Relaxed structures from a DFT study of an interstitial N2 molecule in amorphous In-Ga-Zn oxide (In:Ga:Zn = 2:1:3)

They can include metastable forms and reference structures, such as a clean host or a free molecule. Learned potentials proposed many of the starting structures, and made any amorphous part.

A periodic cell (Ga12In24N2O90Zn36), relaxed in r2SCAN:
164
Lattice="12.759 0 0 0 12.759 0 0 0 12.759" pbc="T T T"
Zn 4.644 3.484 0.109
O 10.003 3.626 0.058
O 3.254 2.121 0.154
O 7.279 4.675 0.166
Zn 9.227 0.275 0.427
O 5.623 0.502 0.47
Zn 10.557 5.533 0.504
O 3.375 4.908 0.602
Zn 1.261 11.611 0.593
Ga 12.044 9.244 0.659
Zn 11.596 2.673 0.785
Ga 8.348 3.348 0.811
O 10.852 10.64 0.956
Zn 6.476 11.507 0.969
In 1.269 4.967 1.061
O 0.937 9.795 1.104
O 5.985 7.087 1.215
O 5.297 9.952 1.287
Zn 2.235 8.472 1.362
Zn 1.823 1.899 1.493
O 12.024 4.637 1.525
O 11.415 7.752 1.468
Zn 6.311 5.271 1.758
Zn 9.47 7.962 1.771
O 1.1 0.185 1.933
O 9.237 6.048 1.857
O 5.372 3.426 1.974
O 1.562 6.775 2.185
O 9.071 12.511 2.269
In 5.716 1.337 2.397
O 8.142 2.546 2.456
Zn 5.669 8.441 2.516
Zn 4.219 10.765 2.623
Ga 10.067 11.026 2.595
O 11.458 2.039 2.714
O 1.667 3.574 2.671
O 5.794 11.965 2.897
O 3.623 1.421 2.978
Zn 12.473 7.348 2.989
O 3.464 8.594 2.985
O 9.185 9.459 2.966
Zn 9.667 1.393 3.06
In 3.68 3.605 3.208
Zn 12.585 0.51 3.328
Ga 2.9 6.862 3.443
In 11.735 4.066 3.527
O 7.118 5.067 3.611
Ga 8.856 5.725 3.571
O 2.807 11.194 3.734
O 4.164 5.609 3.784
O 11.254 11.682 3.92
O 0.187 8.98 3.975
Ga 2.798 0.239 4.124
O 12.237 5.968 4.25
O 6.451 8.189 4.242
O 6.322 1.456 4.429
In 7.814 3.046 4.538
O 9.681 4.307 4.514
Zn 5.955 6.313 4.495
In 2.102 9.452 4.738
O 1.223 0.95 4.805
O 9.248 7.022 4.785
In 8.438 8.943 4.884
Ga 11.935 10.143 4.934
In 6.111 12.078 4.938
O 9.372 1.463 5.03
O 2.278 7.185 5.145
O 8.007 11.147 5.19
O 12.303 3.307 5.328
O 3.545 3.318 5.356
O 4.006 0.138 5.597
In 1.507 3.048 5.687
In 9.794 12.177 5.68
O 10.36 9.919 5.84
O 0.536 10.93 5.879
Zn 3.526 5.624 6.01
In 0.459 6.414 5.995
In 5.107 1.995 6.144
Zn 10.858 2.278 6.064
O 6.56 3.517 6.123
Zn 9.948 5.771 6.074
O 5.476 10.273 6.181
O 5.294 6.364 6.355
Zn 0.616 0.056 6.514
Zn 5.684 8.337 6.525
O 11.424 0.406 6.665
O 2.744 9.57 6.7
O 1.865 5.021 6.864
O 7.724 8.645 6.914
O 12.69 8.267 6.996
O 6.27 12.677 7.042
In 3.818 11.286 7.057
Zn 6.668 5.088 7.163
O 11.482 5.807 7.189
In 7.361 10.789 7.269
O 0.981 2.13 7.481
O 8.549 5.582 7.56
N 8.242 1.659 7.812
In 0.938 9.964 7.77
O 9.299 11.605 7.79
O 10.719 2.919 7.911
Zn 10.373 9.906 7.855
O 2.022 12.221 7.974
O 4.516 1.829 8.178
Ga 11.726 7.283 8.244
N 7.496 2.237 8.366
Zn 8.245 7.427 8.372
Zn 9.54 4.26 8.562
O 5.334 8.169 8.578
In 10.902 0.074 8.692
In 2.493 1.463 8.71
Ga 12.383 2.789 8.659
O 11.906 10.863 8.711
Zn 5.491 0.177 8.813
O 10.168 8.148 8.76
Zn 1.833 5.03 8.924
O 5.817 4.965 8.932
O 4.349 11.131 9.153
Ga 4.915 6.573 9.346
O 7.206 10.303 9.256
Zn 4.728 3.367 9.477
O 0.212 6.902 9.495
O 12.398 1.22 9.642
O 0.22 4.155 9.64
Ga 5.504 9.717 9.603
O 2.798 3.388 9.744
O 3.116 6.325 9.697
O 1.668 9.643 9.717
O 9.482 0.679 10.094
O 8.853 3.672 10.243
O 7.964 6.951 10.333
In 2.291 11.489 10.341
O 6.487 0.154 10.352
In 8.217 11.759 10.37
O 2.814 0.715 10.604
O 9.825 10.299 10.745
Zn 11.804 10.646 10.688
In 7.156 4.835 10.812
Zn 12.329 5.485 10.802
In 9.915 7.969 10.921
In 1.133 8.051 10.949
O 5.643 3.222 11.191
O 5.422 6.323 11.18
Ga 9.556 2.229 11.255
Zn 2.108 2.646 11.393
O 5.635 9.284 11.357
O 10.72 6.165 11.476
O 0.404 11.799 11.511
Zn 12.53 0.882 11.57
O 12.014 8.872 11.578
Zn 6.405 1.477 11.664
In 3.388 6.221 11.822
O 1.156 6.034 11.959
In 6.776 7.702 12.126
O 2.87 8.23 12.27
Zn 3.849 0.377 12.39
O 10.771 1.169 12.384
O 3.094 11.353 12.38
O 8.129 1.823 12.457
Zn 4.152 9.74 12.452
O 7.992 11.61 12.547
O 0.579 2.471 12.576
Zn 9.28 10.223 12.645
O 8.716 8.373 12.708

A periodic cell (Ga12In24N2O90Zn36), relaxed in HSE06:
164
Lattice="12.759 0 0 0 12.759 0 0 0 12.759" pbc="T T T"
O 3.26 2.103 0.138
Zn 4.63 3.482 0.123
O 10.017 3.622 0.05
O 7.284 4.653 0.169
Zn 9.226 0.27 0.436
O 5.614 0.501 0.486
O 3.364 4.919 0.546
Zn 10.564 5.526 0.508
Zn 1.25 11.602 0.58
Ga 12.03 9.249 0.671
Zn 11.608 2.673 0.778
Ga 8.374 3.348 0.813
O 10.832 10.633 0.97
Zn 6.466 11.512 0.983
In 1.282 4.989 1.06
O 0.929 9.787 1.094
O 6.021 7.086 1.204
O 5.284 9.959 1.287
Zn 2.229 8.465 1.351
Zn 1.825 1.899 1.476
O 12.046 4.639 1.529
O 11.41 7.766 1.489
Zn 6.338 5.266 1.756
Zn 9.464 7.958 1.768
O 1.084 0.189 1.904
O 9.245 6.043 1.869
O 5.347 3.415 1.996
O 1.571 6.779 2.188
O 9.083 12.52 2.277
In 5.644 1.317 2.408
O 8.201 2.594 2.471
Zn 5.694 8.44 2.494
O 1.7 3.584 2.628
Ga 10.052 11.024 2.606
O 11.47 2.05 2.711
Zn 4.213 10.743 2.653
O 5.771 11.958 2.922
O 3.594 1.41 2.992
Zn 12.479 7.353 2.998
O 3.457 8.602 2.98
O 9.165 9.46 2.967
Zn 9.682 1.4 3.07
In 3.673 3.601 3.237
Zn 12.602 0.521 3.32
In 11.737 4.07 3.523
Ga 2.895 6.882 3.452
O 7.115 5.074 3.616
Ga 8.856 5.718 3.576
O 4.13 5.61 3.823
O 2.796 11.193 3.758
O 11.24 11.677 3.928
O 0.181 8.992 3.984
Ga 2.803 0.232 4.159
O 12.263 5.957 4.247
O 6.454 8.192 4.234
O 6.314 1.458 4.408
In 7.813 3.04 4.526
O 9.685 4.312 4.519
Zn 5.949 6.321 4.497
In 2.079 9.466 4.744
O 1.226 0.939 4.82
O 9.236 7.021 4.784
In 8.438 8.939 4.883
Ga 11.924 10.149 4.94
In 6.128 12.083 4.945
O 9.372 1.463 5.035
O 2.262 7.214 5.145
O 8.014 11.15 5.188
O 12.324 3.288 5.3
O 3.531 3.254 5.351
O 4.024 0.123 5.611
In 1.508 3.044 5.713
In 9.793 12.183 5.68
O 10.353 9.91 5.835
O 0.516 10.923 5.897
Zn 3.514 5.699 6.01
In 0.453 6.422 5.993
In 5.118 1.984 6.14
Zn 10.865 2.285 6.065
O 6.569 3.497 6.112
Zn 9.941 5.769 6.077
O 5.486 10.285 6.196
O 5.305 6.368 6.362
Zn 0.604 0.05 6.521
Zn 5.71 8.344 6.54
O 11.413 0.41 6.675
O 2.729 9.586 6.691
O 1.87 5.032 6.839
O 7.738 8.658 6.916
O 12.704 8.268 7.007
O 6.3 12.688 7.029
In 3.817 11.274 7.055
Zn 6.665 5.064 7.163
O 11.49 5.839 7.173
In 7.373 10.798 7.261
O 0.993 2.14 7.502
O 8.547 5.575 7.563
N 8.263 1.665 7.815
Zn 10.373 9.905 7.848
In 0.935 9.96 7.773
O 9.305 11.607 7.765
O 10.733 2.958 7.897
O 2.03 12.226 7.968
O 4.531 1.82 8.169
Ga 11.735 7.292 8.25
N 7.51 2.231 8.36
Zn 8.266 7.416 8.369
Zn 9.523 4.248 8.58
O 5.346 8.164 8.587
In 10.885 0.064 8.688
In 2.52 1.454 8.691
Ga 12.382 2.793 8.665
O 11.899 10.867 8.711
Zn 5.513 0.162 8.804
O 10.175 8.145 8.773
Zn 1.854 5.003 8.908
O 5.833 4.958 8.942
O 4.356 11.128 9.132
O 7.197 10.341 9.244
Ga 4.937 6.566 9.348
Zn 4.738 3.356 9.484
O 0.206 6.936 9.513
O 12.347 1.228 9.637
O 0.222 4.173 9.621
Ga 5.511 9.721 9.592
O 2.805 3.365 9.728
O 3.141 6.297 9.675
O 1.653 9.655 9.718
O 9.471 0.659 10.095
O 8.836 3.659 10.256
O 7.963 6.938 10.343
In 2.264 11.495 10.338
O 6.481 0.159 10.364
In 8.201 11.759 10.394
O 2.798 0.705 10.581
O 9.805 10.293 10.745
Zn 11.787 10.638 10.683
In 7.148 4.822 10.827
Zn 12.35 5.503 10.801
In 9.908 7.954 10.926
In 1.111 8.079 10.966
O 5.642 3.22 11.203
O 5.421 6.325 11.18
Ga 9.548 2.214 11.258
O 5.643 9.278 11.343
Zn 2.113 2.626 11.383
O 10.732 6.173 11.481
O 0.39 11.8 11.5
Zn 12.513 0.881 11.56
O 12.002 8.88 11.594
Zn 6.415 1.479 11.68
In 3.375 6.236 11.788
O 1.157 6.063 11.967
In 6.776 7.7 12.111
O 2.866 8.235 12.254
Zn 3.851 0.364 12.368
O 10.759 1.168 12.377
Zn 4.16 9.741 12.437
O 3.089 11.347 12.351
O 8.135 1.822 12.472
O 0.577 2.458 12.552
Zn 9.274 10.212 12.641
O 7.989 11.604 12.56
O 8.71 8.365 12.699
